Relaxed surfaces of BaRu2As2 (Fddd)

Miller indices refer to the conventional cell with roughly a = 6.3 Å, b = 10.6 Å, c = 12.7 Å. A slab's termination, or an adsorbate's site, needn't be the most stable one. Unless it was free, the lattice is the bulk crystal's, which may come from another functional.

A (111) slab with C added as an adsorbate (8 As, 4 Ba, 1 C and 8 Ru atoms), relaxed in RPBE with the first 10 atoms held:
21
Lattice="6.2594 0 0 -1.7756 6.8977 0 0 0 24.8116" pbc="T T F"
Ba 4.927 1.618 6.727
As 3.182 4.743 6.931
Ru 1.653 3.024 7.641
As 1.845 0.735 8.123
Ru 1.606 5.794 8.531
Ru 4.704 5.828 8.534
As -0.027 3.99 8.974
Ru 0.228 1.702 9.869
As 3.116 6.794 10.11
Ba 3.351 3.142 10.503
Ba 0.21 6.032 11.73
As 0.475 2.401 12.19
Ru 5.11 0.586 12.462
As 3.642 5.23 13.325
Ru 5.108 3.35 13.711
Ru 1.978 3.478 13.766
As 3.444 1.563 13.975
Ru 2.009 6.19 14.92
As 0.34 4.35 15.404
Ba 0.611 0.899 15.775
C 2.691 6.436 16.445

A (111) slab with C added as an adsorbate (8 As, 4 Ba, 1 C and 8 Ru atoms), relaxed in RPBE with the first 10 atoms held:
21
Lattice="6.2594 0 0 -1.7756 6.8977 0 0 0 24.8116" pbc="T T F"
Ba 4.927 1.618 6.727
As 3.182 4.743 6.931
Ru 1.653 3.024 7.641
As 1.845 0.735 8.123
Ru 1.606 5.794 8.531
Ru 4.704 5.828 8.534
As -0.027 3.99 8.974
Ru 0.228 1.702 9.869
As 3.116 6.794 10.11
Ba 3.351 3.142 10.503
Ba 0.193 6.011 11.757
As 0.473 2.386 12.197
Ru 5.116 0.589 12.456
As 3.561 5.198 13.27
Ru 5.221 3.48 13.779
Ru 1.899 3.454 13.852
As 3.509 1.572 14.156
Ru 1.802 6.121 14.608
C 0.342 4.607 14.706
Ba 0.582 0.474 15.566
As 1.328 4.331 16.346

A (111) slab with O added as an adsorbate (8 As, 4 Ba, 1 O and 8 Ru atoms), relaxed in RPBE with the first 10 atoms held:
21
Lattice="6.2594 0 0 -1.7756 6.8977 0 0 0 24.8116" pbc="T T F"
Ba 4.927 1.618 6.727
As 3.182 4.743 6.931
Ru 1.653 3.024 7.641
As 1.845 0.735 8.123
Ru 1.606 5.794 8.531
Ru 4.704 5.828 8.534
As -0.027 3.99 8.974
Ru 0.228 1.702 9.869
As 3.116 6.794 10.11
Ba 3.351 3.142 10.503
Ba 0.212 6.02 11.783
As 0.464 2.399 12.187
Ru 5.114 0.574 12.446
As 3.642 5.217 13.355
Ru 5.122 3.33 13.746
Ru 1.989 3.445 13.766
As 3.473 1.514 14.059
Ru 2.092 6.182 14.921
As 0.386 4.459 15.321
Ba 0.479 0.816 15.936
O 2.89 6.648 16.556

A (111) slab with O added as an adsorbate (8 As, 4 Ba, 1 O and 8 Ru atoms), relaxed in RPBE with the first 10 atoms held:
21
Lattice="6.2594 0 0 -1.7756 6.8977 0 0 0 24.8116" pbc="T T F"
Ba 4.927 1.618 6.727
As 3.182 4.743 6.931
Ru 1.653 3.024 7.641
As 1.845 0.735 8.123
Ru 1.606 5.794 8.531
Ru 4.704 5.828 8.534
As -0.027 3.99 8.974
Ru 0.228 1.702 9.869
As 3.116 6.794 10.11
Ba 3.351 3.142 10.503
Ba 0.217 6.044 11.843
As 0.447 2.373 12.18
Ru 5.116 0.561 12.451
As 3.611 5.214 13.388
Ru 5.086 3.325 13.716
Ru 1.996 3.373 13.694
As 3.458 1.505 14.145
Ru 1.891 6.129 14.69
As 0.396 4.324 15.355
Ba 0.341 0.923 15.972
O 0.301 3.258 16.766

A (111) slab with O added as an adsorbate (8 As, 4 Ba, 1 O and 8 Ru atoms), relaxed in RPBE with the first 10 atoms held:
21
Lattice="6.2594 0 0 -1.7756 6.8977 0 0 0 24.8116" pbc="T T F"
Ba 4.927 1.618 6.727
As 3.182 4.743 6.931
Ru 1.653 3.024 7.641
As 1.845 0.735 8.123
Ru 1.606 5.794 8.531
Ru 4.704 5.828 8.534
As -0.027 3.99 8.974
Ru 0.228 1.702 9.869
As 3.116 6.794 10.11
Ba 3.351 3.142 10.503
Ba 0.218 6.027 11.817
As 0.446 2.395 12.177
Ru 5.12 0.568 12.438
As 3.6 5.221 13.415
Ru 1.929 3.384 13.786
Ru 5.115 3.357 13.76
As 3.49 1.557 14.077
Ru 1.888 6.207 14.698
As 0.366 4.037 15.548
Ba 0.396 0.576 15.732
O 0.453 5.812 16.169

A (111) slab (8 As, 4 Ba and 8 Ru atoms), relaxed in RPBE with the first 10 atoms held:
20
Lattice="6.2594 0 0 -1.7756 6.8977 0 0 0 24.8116" pbc="T T F"
Ba 4.927 1.618 6.727
As 3.182 4.743 6.931
Ru 1.653 3.024 7.641
As 1.845 0.735 8.123
Ru 1.606 5.794 8.531
Ru 4.704 5.828 8.534
As -0.027 3.99 8.974
Ru 0.228 1.702 9.869
As 3.116 6.794 10.11
Ba 3.351 3.142 10.503
Ba 0.2 6.03 11.81
As 0.437 2.376 12.202
Ru 5.103 0.569 12.441
As 3.576 5.178 13.339
Ru 5.109 3.341 13.776
Ru 1.943 3.375 13.781
As 3.484 1.538 14.189
Ru 1.897 6.146 14.668
As 0.37 4.429 15.378
Ba 0.4 0.658 15.576
